Relaxed structures: amorphous B43Al33Si24 oxynitride with 35% N

A learned potential made each cell by melting and quenching, and DFT then relaxed it at 0 K.

A cell of the glass, with its volume free (Al14B18N20O38Si10), relaxed in r2SCAN+rVV10:
100
Lattice="10.5548 0 0 0 10.5548 0 0 0 10.5548" pbc="T T T"
O 7.422 0.157 0.318
N 1.641 6.614 0.321
Al 9.308 6.999 0.251
Al 9.137 0.163 0.438
O 9.501 1.988 0.562
O 7.731 7.738 0.565
O 7.376 3.073 0.683
B 6.546 7.268 0.725
N 5.072 1.35 0.768
Si 0.574 2.316 0.899
Al 5.627 3.121 0.854
B 5.241 5.358 1.036
N 5.391 6.751 1.018
O 0.748 3.847 1.132
O 3.494 8.999 1.058
Si 6.277 0.372 1.451
B 1.2 7.082 1.601
N 10.296 7.28 1.748
O 0.927 1.242 2.014
O 5.144 4.406 1.996
O 9.383 9.956 2.037
O 5.938 9.55 2.309
Al 4.22 8.635 2.561
O 6.954 1.22 2.721
O 2.004 7.389 2.722
Si 9.749 8.471 2.708
Al 0.124 0.317 3.19
O 0.484 9.139 3.515
O 8.402 7.945 3.595
B 6.493 2.058 3.669
B 1.852 8.45 3.675
O 5.204 2.421 3.839
N 5.349 7.608 3.784
Al 6.71 8.835 3.805
N 3.026 9.389 3.796
O 8.165 5.282 4.204
O 9.791 0.922 4.452
O 7.508 2.514 4.552
B 4.83 3.569 4.553
Si 8.652 6.72 4.823
B 4.796 7.035 4.838
O 3.558 3.838 4.875
O 5.83 4.414 4.974
Si 7.424 4.116 5.116
O 10.19 6.809 5.199
O 1.834 8.198 5.212
B 2.918 9.182 5.198
Al 8.314 0.765 5.253
N 7.243 9.8 5.271
B 2.642 3.527 5.863
O 2.306 2.196 6.043
N 4.213 6.909 6.04
N 7.629 7.132 6.158
Al 0.601 7.696 6.375
N 3.687 9.431 6.385
B 4.473 8.274 6.546
N 8.048 4.233 6.66
N 2.115 4.53 6.739
Si 7.217 8.785 6.676
O 8.475 1.382 6.852
B 1.31 1.882 6.96
O 10.303 9.001 7.089
Al 2.969 6.075 7.195
N 0.326 2.857 7.314
Si 7.8 5.807 7.313
O 5.641 8.609 7.289
Al 9.08 2.889 7.492
B 0.999 4.126 7.569
O 1.501 0.704 7.662
O 1.663 7.189 7.73
N 5.743 1.165 7.767
Al 4.654 10.227 7.79
O 5.2 3.607 7.926
O 9.235 6.127 7.966
N 7.886 9.497 8.086
Al 7.46 0.796 8.187
B 4.971 2.269 8.242
O 6.591 5.827 8.376
Si 9.508 9.233 8.46
O 3.973 5.96 8.59
Si 5.23 5.016 8.744
N 0.533 4.789 8.781
B 9.848 5.389 8.981
O 8.239 2.378 9.089
Si 1.166 0.24 9.185
N 3.915 1.918 9.206
N 10.041 0.009 9.423
Al 1.357 7.732 9.456
O 10.035 7.993 9.497
N 4.413 10.057 9.613
N 1.985 9.438 9.74
B 2.825 2.614 9.753
B 4.501 0.849 10.087
O 1.561 1.752 10.11
O 2.795 3.871 10.074
O 9.235 5.39 10.215
O 5.384 4.584 10.33
Al 1.413 4.892 10.425
B 3.332 9.437 10.363
B 8.319 2.611 10.459

A cell of the glass, with its volume free (Al14B19N21O38Si10), relaxed in r2SCAN+rVV10:
102
Lattice="10.619 0 0 0 10.619 0 0 0 10.619" pbc="T T T"
Al 0.461 4.952 0.06
B 8.159 4.668 0.157
O 9.622 9.371 0.226
O 1.582 8.875 0.35
B 9.811 1.696 0.497
Si 2.019 2.068 0.541
O 1.419 3.559 0.453
N 0.542 0.966 0.698
O 5.452 1.013 0.8
B 6.183 8.289 1.154
N 5.176 5.334 1.28
N 2.582 6.627 1.444
O 8.04 5.074 1.558
O 0.293 5.799 1.633
B 4.428 0.824 1.662
N 3.099 1.478 1.708
O 9.263 2.092 1.693
Al 8.853 9.07 1.757
Si 4.208 6.514 1.98
O 5.054 7.97 1.974
O 7.059 9.006 1.955
B 1.586 5.868 2.096
Al 6.449 4.786 2.52
Al 0.154 0.983 2.574
Al 9.376 5.79 2.62
B 2.94 0.438 2.699
O 9.286 7.562 2.775
N 4.254 10.521 2.818
O 6.802 3.129 3.041
N 9.591 10.227 3.007
O 0.88 2.438 3.13
Al 8.603 3.047 3.086
O 1.698 0 3.177
O 1.84 5.135 3.27
Al 5.565 9.411 3.504
N 3.963 6.3 3.653
N 9.573 4.436 3.767
O 6.488 5.908 3.864
O 6.571 0.183 3.98
Al 0.621 3.798 4.139
B 2.677 5.973 4.07
Al 9.935 8.648 4.083
Al 8.286 10.55 4.321
N 1.131 8.586 4.397
B 1.477 9.972 4.414
Al 6.356 1.935 4.477
N 8.312 1.832 4.617
Si 5.295 6.588 4.732
O 5.048 2.981 5.142
N 5.518 8.268 5.078
B 9.407 2.021 5.321
N 2.09 6.473 5.257
O 8.807 9.203 5.272
B 1.9 7.887 5.375
N 1.671 0.088 5.635
N 0.059 2.222 5.575
O 1.44 4.283 5.824
B 1.104 1.328 6.148
O 4.864 5.814 6.116
B 2.056 5.465 6.241
O 6.18 1.34 6.436
O 2.552 8.541 6.384
B 5.7 8.594 6.496
B 2.438 9.886 6.579
Si 5.383 2.746 6.713
Al 0.47 3.358 7.11
O 6.502 9.44 7.143
O 6.567 3.725 7.243
N 1.43 1.856 7.403
N 2.594 5.734 7.579
Si 4.299 6.26 7.59
O 4.906 7.872 7.564
Al 6.991 0.396 7.686
O 8.65 0.983 7.722
O 3.06 10.401 7.665
O 4.212 2.673 7.838
O 9.496 3.174 8.046
O 8.401 5.35 8.005
O 0.337 4.895 8.092
Si 6.907 4.805 8.388
Si 2.075 0.787 8.495
B 1.457 5.743 8.496
B 9.097 1.916 8.569
B 9.437 4.619 8.668
N 5.374 5.609 8.754
O 0.866 10.41 9.013
O 6.429 0.932 9.242
B 3.805 2.678 9.166
Al 5.041 8.426 9.345
N 2.819 1.742 9.66
N 1.255 6.329 9.738
O 3.622 7.524 9.771
O 9.224 1.758 9.924
O 4.734 10.02 9.864
B 5.55 0.447 10.138
O 4.247 3.575 10.096
N 6.977 4.299 10.06
N 9.41 4.675 10.135
Si 5.336 4.765 10.306
O 6.328 7.97 10.492
Si 0.462 9.971 10.516
Si 2.235 7.428 10.555

A cell of the glass, with its volume free (Al14B18N20O38Si10), relaxed in r2SCAN+rVV10:
100
Lattice="10.4901 0 0 0 10.4901 0 0 0 10.4901" pbc="T T T"
N 7.753 5.411 0.074
Al 4.568 2.306 0.151
N 1.749 3.898 0.172
O 6.037 1.465 0.443
B 0.24 3.889 0.393
O 4.969 5.437 0.446
O 1.527 10.213 0.59
O 4.899 9.678 0.876
Al 2.009 2.213 1.149
O 0.172 2.477 1.135
B 2.806 4.365 1.072
O 10.102 4.89 1.164
Si 9.058 2.032 1.259
O 3.637 3.239 1.389
Si 8.493 4.884 1.541
B 4.259 6.034 1.486
N 2.927 5.579 1.783
O 8.933 0.618 2.016
O 4.901 7.025 2.141
N 8.288 3.273 2.206
B 4.763 9.641 2.209
O 1.102 7.745 2.346
Al 1.94 10.103 2.291
O 2.296 1.345 2.675
O 3.467 9.297 2.696
O 8.233 5.896 2.777
B 0.231 8.524 2.991
Al 1.695 6.212 3.054
O 5.728 9.749 3.147
N 0.475 9.878 3.321
Al 4.057 7.711 3.439
O 9.512 7.953 3.437
Si 9.591 0.336 3.497
Si 8.337 2.833 3.885
O 1.981 3.811 4.005
Si 9.237 6.216 4.019
O 9.68 1.872 4.108
Al 2.813 2.261 4.122
N 0.269 5.49 4.067
O 4.523 2.001 4.294
O 2.7 7.024 4.329
N 7.062 1.765 4.409
B 5.758 2.496 4.422
O 5.867 3.924 4.516
B 8.694 8.528 4.521
N 8.446 9.963 4.478
B 5.579 9.368 4.552
B 0.877 4.306 4.682
B 7.261 0.354 4.78
N 4.921 8.217 4.914
N 8.274 4.241 4.963
B 6.873 4.572 5.152
N 8.497 7.276 5.229
O 6.233 10.208 5.415
O 2.02 1.654 5.676
Al 3.388 7.907 5.794
N 0.483 3.693 5.96
O 6.552 5.718 5.988
B 1.305 2.623 6.428
Al 9.24 3.963 6.558
O 2.803 9.383 6.575
Si 7.844 6.687 6.662
Al 2.676 0.6 7.142
O 6.166 3.187 7.065
N 3.777 4.38 7.062
Al 5.099 5.713 7.125
N 3.584 6.814 7.241
B 2.963 5.517 7.434
O 8.802 5.554 7.415
N 4.284 1.331 7.481
O 7.532 7.881 7.63
B 7.115 2.359 7.665
Si 4.609 3.005 7.694
O 1.561 2.375 7.779
N 8.497 2.793 7.761
O 1.143 7.755 7.871
B 5.321 0.531 8.082
O 1.71 5.409 8.138
Al 2.669 8.508 8.215
N 6.647 1.158 8.297
O 6.113 5.677 8.509
B 0.856 6.644 8.504
N 5.216 9.656 8.634
O 2.163 10.279 8.74
Al 1.372 3.777 8.853
Al 6.912 8.871 8.863
B 9.068 2.732 9.083
O 4.631 3.307 9.272
Al 9.1 5.373 9.28
N 10.089 3.75 9.426
O 10.399 6.472 9.403
O 3.316 8.094 9.825
Si 7.19 0.906 9.918
B 2.23 0.205 10.041
Si 4.728 8.794 10.02
O 7.7 9.868 10.015
N 8.543 1.936 10.149
Si 6.218 5.986 10.075
O 6.042 7.689 10.05
O 3.011 1.332 10.382

A cell of the glass, with its volume free (Al14B18N20O38Si10), relaxed in r2SCAN+rVV10:
100
Lattice="10.5616 0 0 0 10.5616 0 0 0 10.5616" pbc="T T T"
Al 6.903 0.076 0.006
B 1.306 2.235 0.168
Si 4.189 1.891 0.316
B 6.474 7.958 0.285
O 8.236 1.06 0.394
N 2.487 1.442 0.428
N 1.343 3.647 0.447
O 4.969 7.88 0.448
O 5.164 0.507 0.526
B 9.379 1.714 0.534
B 0.347 6.484 0.721
N 0.312 7.941 0.702
O 6.747 9.167 1.036
Si 2.155 10.45 1.005
Al 5.365 4.374 1.278
O 7.108 4.389 1.414
O 9.517 2.655 1.545
O 4.535 2.882 1.523
B 1.041 4.325 1.633
Al 5.034 9.422 1.612
N 0.963 5.748 1.811
O 0.743 10.266 1.823
Si 0.214 8.747 2.173
N 3.329 9.964 2.197
B 10.126 2.622 2.731
O 0.739 3.51 2.815
Si 7.152 5.193 2.794
O 7.571 6.716 2.762
O 5.458 5.136 3.017
B 1.602 6.4 3.047
O 1.389 7.905 3.043
O 9.476 8.753 3.045
O 3.212 6.544 3.11
Al 3.16 8.325 3.329
O 5.027 8.558 3.323
Si 3.22 0.37 3.723
O 2.017 1.425 3.662
O 9.798 1.835 3.752
Al 8.264 7.839 3.865
O 7.913 4.397 4.005
Al 4.208 5.525 4.206
Al 1.742 3.893 4.31
N 1.316 5.689 4.328
N 4.543 1.032 4.456
O 3.517 3.876 4.579
B 5.681 8.847 4.567
N 7.098 9.031 4.635
O 2.662 9.542 4.59
Al 0.608 1.314 4.664
Al 4.736 2.678 5.207
B 7.522 3.98 5.243
O 8.792 6.85 5.209
O 0.886 2.902 5.501
O 6.287 3.456 5.465
B 0.959 6.428 5.471
N 0.527 10.274 5.49
O 4.899 9.031 5.673
B 1.678 9.242 5.681
B 7.5 9.852 5.702
O 4.634 6.155 5.76
N 1.166 7.764 5.911
Al 4.927 0.172 6.023
B 9.908 10.018 6.032
O 6.671 0.302 6.244
N 8.528 4.211 6.381
O 0.198 5.561 6.42
Si 9.067 5.998 6.484
N 8.699 9.943 6.534
Al 10.42 3.794 6.571
O 4.502 1.733 6.962
O 2.142 9.349 7.086
Si 5.053 6.048 7.305
B 1.356 8.215 7.29
O 6.659 6.172 7.494
Al 7.67 0.537 7.75
O 4.598 4.547 7.883
O 6.553 2.221 7.999
Al 7.883 3.364 7.998
N 9.066 6.604 8.05
B 5.175 2.207 8.105
O 8.921 1.81 8.203
N 0.212 3.296 8.248
O 4.378 7.073 8.395
N 0.773 7.776 8.521
B 10.258 6.822 8.824
B 10.154 2.156 8.852
Si 7.612 6.142 8.9
O 6.862 10.218 8.94
B 4.563 4.159 9.24
O 7.751 4.538 9.212
N 4.564 2.683 9.367
Al 0.49 4.374 9.62
N 10.467 5.977 10.007
Si 4.209 6.743 9.994
Si 1.497 8.117 10.036
N 7.173 7.113 10.117
N 10.549 1.672 10.163
O 2.221 9.545 10.225
N 4.612 5.117 10.318
O 2.66 7.016 10.34

A cell of the glass, with its volume free (Al13B18N21O37Si11), relaxed in r2SCAN+rVV10:
100
Lattice="10.6324 0 0 0 10.6324 0 0 0 10.6324" pbc="T T T"
N 5.561 9.247 0.081
N 1.668 5.219 0.335
O 9.953 6.039 0.311
O 9.254 1.445 0.377
Al 1.988 3.36 0.356
B 8.607 6.186 0.456
O 5.151 3.209 0.576
N 3.346 10.092 0.645
Al 5.254 0.127 1.143
O 7.001 0.654 1.14
O 2.179 8.035 1.179
B 3.093 8.959 1.499
Al 2.231 6.347 1.592
O 8.161 6.692 1.649
O 2.323 2.58 1.814
Al 8.251 1.713 1.867
Si 5.662 2.925 2.043
N 7.315 3.195 2.253
N 3.978 6.28 2.291
O 6.087 7.619 2.398
B 7.06 6.669 2.458
N 4.932 1.376 2.618
O 3.96 8.772 2.626
B 4.39 5.09 2.712
B 4.762 7.461 2.821
O 8.999 0.862 3.13
N 4.676 3.872 3.106
Al 3.312 2.566 3.163
O 1.339 6.231 3.203
O 9.344 4.656 3.286
O 6.916 5.66 3.393
Si 7.8 4.264 3.469
O 9.915 7.647 3.826
Al 10.29 5.924 3.892
B 5.179 0.884 3.965
B 1.957 6.909 4.237
B 9.442 0.573 4.33
O 1.85 8.34 4.314
O 4.654 7.494 4.366
Al 3.608 9.031 4.461
O 2.602 2.873 4.683
Si 0.071 8.705 4.723
N 4.28 10.628 4.719
N 10.48 10.343 4.797
O 7.532 3.537 4.893
N 6.12 1.203 5.036
N 2.568 6.195 5.308
O 8.912 1.275 5.508
N 0.264 5.262 5.57
Si 7.406 2.126 5.66
B 5.19 0.334 5.809
Si 4.124 6.752 5.752
B 1.634 5.289 5.947
Si 2.225 2.8 6.22
O 10.618 8.025 6.195
Al 10.518 0.714 6.437
O 0.803 2.141 6.442
B 9.993 4.672 6.439
O 3.87 8.324 6.403
O 4.974 5.781 6.626
O 2.152 4.393 6.915
O 3.413 2.136 7.062
N 9.08 4.173 7.175
N 5.261 10.559 7.167
N 7.194 2.188 7.331
O 0.42 10.17 7.584
Si 0.261 8.578 7.671
Si 4.778 8.992 7.686
Si 6.242 1.01 8.216
Si 8.437 3.035 8.178
O 1.586 7.79 8.166
N 5.915 7.874 8.244
Al 5.241 6.136 8.349
O 9.57 1.938 8.716
Si 3.474 2.004 8.693
B 2.807 7.708 8.701
O 9.742 8.2 8.749
O 3.391 6.444 8.758
Al 2.281 4.971 8.891
O 0.552 5.389 8.904
N 7.297 10.556 8.914
N 3.496 8.965 9.036
O 2.32 0.994 9.135
N 5.102 1.883 9.169
N 5.702 4.656 9.307
N 3.259 3.508 9.511
Al 6.892 8.836 9.474
O 7.907 3.613 9.622
B 7.064 4.717 9.696
B 4.935 3.407 9.795
B 9.852 8.953 9.91
Al 2.007 10.164 9.921
B 10.054 2.104 10.018
O 7.641 5.918 10.135
B 0.419 5.542 10.247
B 4.251 9.292 10.305
O 0.37 9.596 10.256
Al 8.102 0.203 10.446
O 0.481 2.783 10.352
O 8.616 9.101 10.559

A cell of the glass, with its volume free (Al14B18N20O38Si10), relaxed in r2SCAN+rVV10:
100
Lattice="10.4863 0 0 0 10.4863 0 0 0 10.4863" pbc="T T T"
O 5.226 5.775 0.163
B 0.9 1.287 0.269
N 10.347 0.353 0.369
Si 4.265 8.63 0.544
Si 7.267 7.949 0.611
N 4.307 10.387 0.629
B 5.601 0.484 0.75
O 0.971 2.575 0.703
B 3.081 0.668 0.787
O 6.91 3.628 0.818
O 8.368 9.113 0.809
Al 10.285 3.952 0.95
O 5.807 8.422 1.138
Al 5.701 4.731 1.427
O 7.766 6.669 1.435
N 10.037 5.714 1.472
Si 9.2 10.337 1.49
O 3.232 8.102 1.68
N 4.134 3.796 1.828
N 1.73 4.739 1.844
O 8.152 1.053 1.934
O 2.799 1.319 2.011
O 5.817 1.269 1.982
B 8.778 5.98 2.047
B 3.137 4.783 2.126
B 0.803 5.864 2.13
Al 1.468 2.901 2.429
Al 4.294 2.164 2.471
B 7.102 1.506 2.624
O 10.118 3.168 2.634
O 9.715 9.871 2.981
N 1.139 6.948 3.088
Si 2.783 7.384 3.059
N 6.052 5.385 3.161
N 3.547 5.79 3.206
O 8.448 5.386 3.273
B 4.811 5.275 3.824
B 7.221 5.561 3.9
N 7.223 2.107 3.969
Al 9.027 2.898 3.974
O 4.333 1.83 4.183
N 2.118 2.927 4.2
O 3.159 8.412 4.289
B 0.652 6.528 4.445
Si 9.607 10.33 4.543
O 10.042 1.469 4.564
B 3.005 1.763 4.637
Al 2.741 4.654 4.629
O 9.943 6.932 4.907
N 4.583 4.413 5.005
B 7.141 0.951 5.146
Al 5.619 2.829 5.182
O 1.44 5.645 5.182
O 7.231 5.839 5.297
N 8.08 10.368 5.33
Al 0.991 2.049 5.435
O 9.161 3.901 5.413
N 2.393 0.842 5.475
O 0.138 9.57 5.522
O 4.668 6.857 5.634
Si 3.917 8.222 5.727
N 6.042 1.255 5.975
Al 8.812 6.387 6.063
O 5.003 9.343 6.149
Al 5.576 5.484 6.285
Al 1.655 9.895 6.278
B 9.99 4.009 6.468
O 6.306 3.744 6.69
N 0.488 3.066 6.842
O 2.696 8.521 6.834
Si 5.313 0.173 6.999
Al 8.23 9.607 7.047
N 8.121 7.719 7.147
O 9.886 5.268 7.167
O 1.383 0.181 7.884
B 1.353 3.369 7.935
B 6.868 3.443 7.893
O 5.218 5.918 7.934
O 1.199 6.726 7.887
O 4.118 0.61 8.025
B 0.611 5.574 7.95
O 6.632 10.317 8.016
O 2.465 2.613 8.205
B 7.582 7.523 8.33
O 9.26 10.052 8.307
Si 2.627 1.042 8.543
Al 2.364 7.835 8.608
O 1.155 4.518 8.657
O 7.382 4.49 8.66
N 7.042 2.245 8.752
B 6.797 0.875 9.004
Al 0.187 9.886 9.242
Si 5.256 6.665 9.332
N 6.897 7.469 9.477
N 4.03 7.867 9.504
O 1.262 8.637 9.613
Si 7.698 3.434 9.918
N 2.225 0.838 10.183
O 9.253 3.402 10.173
O 6.571 0.485 10.311
